Relaxed surfaces of LiSn2O6H3 (Cm)

Miller indices refer to the conventional cell with roughly a = 5.3 Å, b = 9.2 Å, c = 5.1 Å, beta = 109.5°. A slab's termination, or an adsorbate's site, needn't be the most stable one. Unless it was free, the lattice is the bulk crystal's, which may come from another functional.

A (001) slab (18 H, 6 Li, 36 O and 12 Sn atoms), relaxed in r2SCAN+rVV10 with the first 30 atoms held:
72
Lattice="5.4804 0 0 -0.0155 9.4834 0 0 0 28.1463" pbc="T T F"
H 4.494 1.617 11.76
H 1.845 3.202 11.765
H 4.626 4.699 11.76
H 1.746 6.359 11.76
H 4.578 7.944 11.765
H 1.878 9.441 11.76
O 4.481 1.604 12.791
O 1.88 3.262 12.792
O 4.621 4.681 12.791
O 1.733 6.346 12.791
O 4.612 8.004 12.792
O 1.873 9.423 12.791
Sn 3.668 0.02 13.912
Sn 3.659 3.184 13.912
Sn 0.92 4.762 13.912
Sn 0.911 7.925 13.912
Li 0.924 1.604 14.022
Li 3.657 6.345 14.022
O 2.839 1.599 14.889
O 5.441 3.258 14.889
O 2.704 4.692 14.885
O 0.091 6.341 14.889
O 2.693 8 14.889
O 5.436 9.434 14.885
H 0.038 0.066 16.386
H 2.819 1.563 16.381
H 5.419 3.222 16.381
H 2.771 4.808 16.386
H 0.071 6.304 16.381
H 2.671 7.964 16.381
H 3.591 3.114 7.267
H 3.584 6.355 7.268
H 3.239 9.481 7.301
O 3.653 3.101 8.226
O 3.649 6.37 8.227
O 3.535 9.482 8.219
O 0.978 1.658 8.303
O 0.8 4.737 8.262
O 0.978 7.813 8.296
Li 0.049 9.475 9.02
Sn 0.041 3.174 9.299
Sn 0.037 6.3 9.297
Sn 2.672 1.606 9.398
Sn 2.672 7.869 9.396
Li 2.683 4.739 9.451
O 4.469 1.721 10.331
O 4.621 4.736 10.343
O 4.474 7.764 10.325
O 1.792 3.134 10.416
O 1.786 6.344 10.414
O 1.962 9.474 10.413
O 0.02 0.042 17.426
O 5.393 3.207 17.431
O 0.007 6.373 17.423
O 2.835 1.496 17.465
O 2.823 4.913 17.462
O 2.695 7.95 17.454
Sn 4.637 1.598 18.447
Sn 4.627 4.816 18.443
Li 4.609 7.947 18.363
Sn 1.784 0.017 18.557
Sn 1.771 6.397 18.555
Li 1.74 3.209 18.814
O 0.856 1.547 19.507
O 0.845 4.867 19.507
O 3.667 0.076 19.568
O 3.722 3.206 19.573
O 3.655 6.337 19.563
O 1.01 7.948 19.56
H 3.733 0.06 20.531
H 3.969 3.208 20.509
H 3.719 6.352 20.526

A (001) slab (27 H, 9 Li, 54 O and 18 Sn atoms), relaxed in r2SCAN+rVV10 with the first 45 atoms held:
108
Lattice="9.4834 0 0 4.7282 8.2206 0 0 0 28.1463" pbc="T T F"
H 6.356 1.756 11.76
H 3.199 1.851 11.765
H 9.438 1.894 11.76
H 11.093 4.497 11.76
H 4.692 4.634 11.76
H 7.937 4.591 11.765
H 6.347 7.237 11.76
H 12.674 7.331 11.765
H 9.429 7.374 11.76
O 6.343 1.744 12.791
O 3.259 1.885 12.792
O 9.42 1.889 12.791
O 11.08 4.484 12.791
O 4.674 4.629 12.791
O 7.996 4.625 12.792
O 6.334 7.224 12.791
O 9.411 7.369 12.791
O 12.733 7.365 12.792
Sn 4.761 0.928 13.912
Sn 7.924 0.924 13.912
Sn 3.178 3.664 13.912
Sn 9.498 3.668 13.912
Sn 4.752 6.408 13.912
Sn 7.915 6.404 13.912
Li 1.602 0.927 14.022
Li 6.339 3.667 14.022
Li 11.076 6.407 14.022
O 6.341 0.101 14.889
O 4.688 2.712 14.885
O 7.995 2.706 14.889
O 11.078 2.841 14.889
O 3.249 5.446 14.889
O 9.425 5.452 14.885
O 6.332 5.581 14.889
O 7.986 8.186 14.889
O 14.162 8.192 14.885
H 0.066 0.038 16.386
H 6.304 0.081 16.381
H 7.96 2.684 16.381
H 4.803 2.778 16.386
H 11.041 2.821 16.381
H 3.214 5.424 16.381
H 9.54 5.519 16.386
H 6.295 5.562 16.381
H 7.951 8.165 16.381
H 7.334 1.192 7.24
H 9.521 3.046 7.242
H 6.8 3.985 7.24
H 3.632 3.348 7.535
H 10.542 6.13 7.538
H 4.764 6.962 7.541
O 2.917 3.776 8.022
O 4.745 6.121 8.017
O 11.273 6.532 8.025
O 7.753 1.022 8.093
O 9.463 3.477 8.103
O 6.466 3.722 8.106
O 4.769 0.865 8.225
O 1.6 0.954 8.235
O 7.839 6.393 8.226
Sn 7.891 8.22 9.139
Sn 6.225 0.014 9.295
Sn 1.615 2.642 9.3
Sn 7.897 2.741 9.348
Sn 12.635 5.482 9.25
Sn 6.378 5.555 9.297
Li 0.129 0.087 9.667
Li 4.757 2.594 9.654
Li 9.345 5.543 9.657
O 11.112 4.504 10.189
O 4.753 4.646 10.19
O 12.564 7.295 10.18
O 3.129 1.793 10.328
O 6.427 1.789 10.323
O 9.452 1.936 10.324
O 7.818 4.491 10.321
O 6.361 7.287 10.33
O 9.456 7.357 10.327
O 0.109 0.046 17.413
O 6.306 0.048 17.412
O 7.949 2.611 17.444
O 4.979 2.939 17.388
O 10.923 2.932 17.4
O 3.198 5.499 17.395
O 6.304 5.53 17.422
O 9.573 5.524 17.423
O 7.938 8.099 17.417
Sn 6.286 1.809 18.431
Sn 9.608 1.805 18.434
Sn 4.736 4.678 18.518
Sn 11.145 4.678 18.52
Li 7.939 4.759 18.458
Li 12.679 7.248 18.548
Sn 6.388 7.334 18.623
Sn 9.488 7.335 18.622
O 7.946 1.046 19.506
Li 3.205 1.863 19.546
O 6.328 3.632 19.522
O 9.561 3.628 19.528
O 3.201 3.796 19.482
O 4.841 6.4 19.499
O 11.036 6.402 19.496
O 7.939 6.473 19.542
O 1.497 0.925 19.551
O 4.915 0.928 19.55
H 7.945 0.746 20.421
H 6.237 3.608 20.481
H 9.654 3.603 20.487
